Relaxed structures from a DFT study of the aqueous equilibrium [WOF(OH)2(H2O)2] + HF ⇌ [WOF2(OH)(H2O)2] + H2O

They can include metastable forms and fragments. Learned potentials proposed many of the starting structures.

A dissolved species (2 F, 5 H, 4 O and 1 W atoms, doublet), relaxed in B3LYP-D4 in a continuum of water:
12
pbc="F F F"
W 0.137 -0.709 0.706
F 0.685 -0.126 2.477
F -1.738 -0.432 1.277
O -0.573 -0.75 -1.311
O 1.893 -0.114 0.074
O -0.285 1.585 0.39
O 0.288 -2.411 0.848
H -0.02 -0.391 -2.028
H -1.496 -0.508 -1.507
H 2.04 -0.057 -0.884
H -1.199 1.863 0.217
H 0.269 2.051 -0.258

A dissolved species (2 F, 3 H, 3 O and 1 W atoms, doublet), relaxed in B3LYP-D4 in a continuum of water:
9
pbc="F F F"
W 0.4 0.482 0.468
F 1.765 0.93 -0.842
F 1.817 0.599 1.789
O -0.584 -0.241 -1.254
O -0.065 -1.194 1.317
O -0.642 1.748 0.949
H -0.553 0.215 -2.114
H -1.384 -0.795 -1.219
H -0.753 -1.744 0.906

A dissolved species (2 F, 3 H, 3 O and 1 W atoms, doublet), relaxed in B3LYP-D4 in a continuum of water:
9
pbc="F F F"
W 0.631 -0.262 0.4
F 0.118 0.647 2.041
F 2.446 0.255 0.846
O -1.412 0.012 -0.043
O 1.031 0.401 -1.375
O 0.715 -1.967 0.47
H -2.075 0.27 0.622
H -1.767 0.195 -0.932
H 0.313 0.45 -2.028

A dissolved species with 12 outer waters (2 F, 29 H, 16 O and 1 W atoms, doublet), relaxed in B3LYP-D4 in a continuum of water:
48
pbc="F F F"
W -0.585 -0.757 1.36
F -0.314 -0.171 3.2
F -2.546 -0.535 1.667
O -0.947 -0.664 -0.709
O 1.309 -0.233 1.044
O -0.902 1.52 1.07
O -0.482 -2.464 1.479
H -0.118 -0.39 -1.238
H -1.735 -0.099 -1.029
H 1.52 -0.097 0.092
H -1.37 1.842 0.285
H -0.08 2.054 1.169
O 1.369 2.475 -2.939
H 1.347 3.172 -2.265
H 0.571 2.628 -3.47
O -0.502 3.588 3.458
H -0.181 4.395 3.887
H 0.269 3.232 2.97
O 2.841 -3.617 -0.76
H 2.933 -3.129 0.092
H 1.98 -4.097 -0.698
O 1.54 2.39 1.858
H 1.679 1.433 1.654
H 2.145 2.877 1.278
O -2.953 0.777 -1.506
H -2.665 1.509 -2.073
H -3.375 1.201 -0.711
O 2.729 -1.949 -2.882
H 2.26 -2.426 -3.583
H 2.772 -2.586 -2.116
O -1.501 -3.282 -1.665
H -1.319 -2.373 -1.346
H -1.485 -3.213 -2.632
O 0.429 -4.96 -0.658
H 0.449 -5.748 -1.22
H -0.27 -4.38 -1.051
O -4.002 1.646 0.849
H -3.546 0.894 1.277
H -3.585 2.447 1.245
O -2.88 3.928 2.033
H -2.713 4.623 1.378
H -2.017 3.807 2.496
O 1.301 0.018 -1.724
H 1.816 -0.66 -2.237
H 1.353 0.882 -2.198
O 3.068 -2.223 1.637
H 3.943 -1.821 1.75
H 2.453 -1.461 1.484

A dissolved species with 12 outer waters (2 F, 29 H, 16 O and 1 W atoms, doublet), relaxed in B3LYP-D4 in a continuum of water:
48
pbc="F F F"
W -0.671 -1.459 0.861
F -0.116 -1.174 2.709
F -2.526 -1.193 1.513
O -1.312 -1.224 -1.127
O 1.164 -0.989 0.36
O -0.991 0.803 0.787
O -0.69 -3.189 0.746
H -0.835 -0.624 -1.777
H -2.299 -1.176 -1.289
H 1.443 -1.111 -0.58
H -1.932 1.019 0.533
H -0.421 1.314 0.151
O -3.535 -3.766 -0.144
H -2.6 -3.707 0.129
H -3.566 -4.509 -0.767
O 4.862 -0.464 2.891
H 4.077 -0.032 2.473
H 5.387 -0.791 2.145
O 0.005 0.323 -2.783
H 0.218 1.115 -2.225
H -0.463 0.651 -3.566
O -3.53 1.229 -0.009
H -3.762 0.378 -0.438
H -3.613 1.894 -0.709
O 1.912 -1.639 -2.232
H 1.417 -2.488 -2.159
H 1.285 -1.007 -2.64
O 2.644 0.733 1.809
H 2.838 1.48 1.202
H 2.127 0.084 1.262
O 0.558 -4.039 -1.722
H -0.154 -4.24 -2.348
H 0.098 -3.82 -0.886
O -3.941 -1.3 -1.277
H -4.354 -1.376 -2.15
H -3.938 -2.214 -0.891
O 0.471 2.068 2.938
H -0.215 1.727 2.331
H 1.271 1.559 2.663
O 0.447 2.269 -0.975
H -0.019 3.102 -1.145
H 1.342 2.531 -0.635
O 2.77 3.003 0.198
H 3.502 3.444 -0.26
H 2.394 3.662 0.839
O 1.471 4.464 2.075
H 0.771 5.024 1.708
H 1.008 3.654 2.415
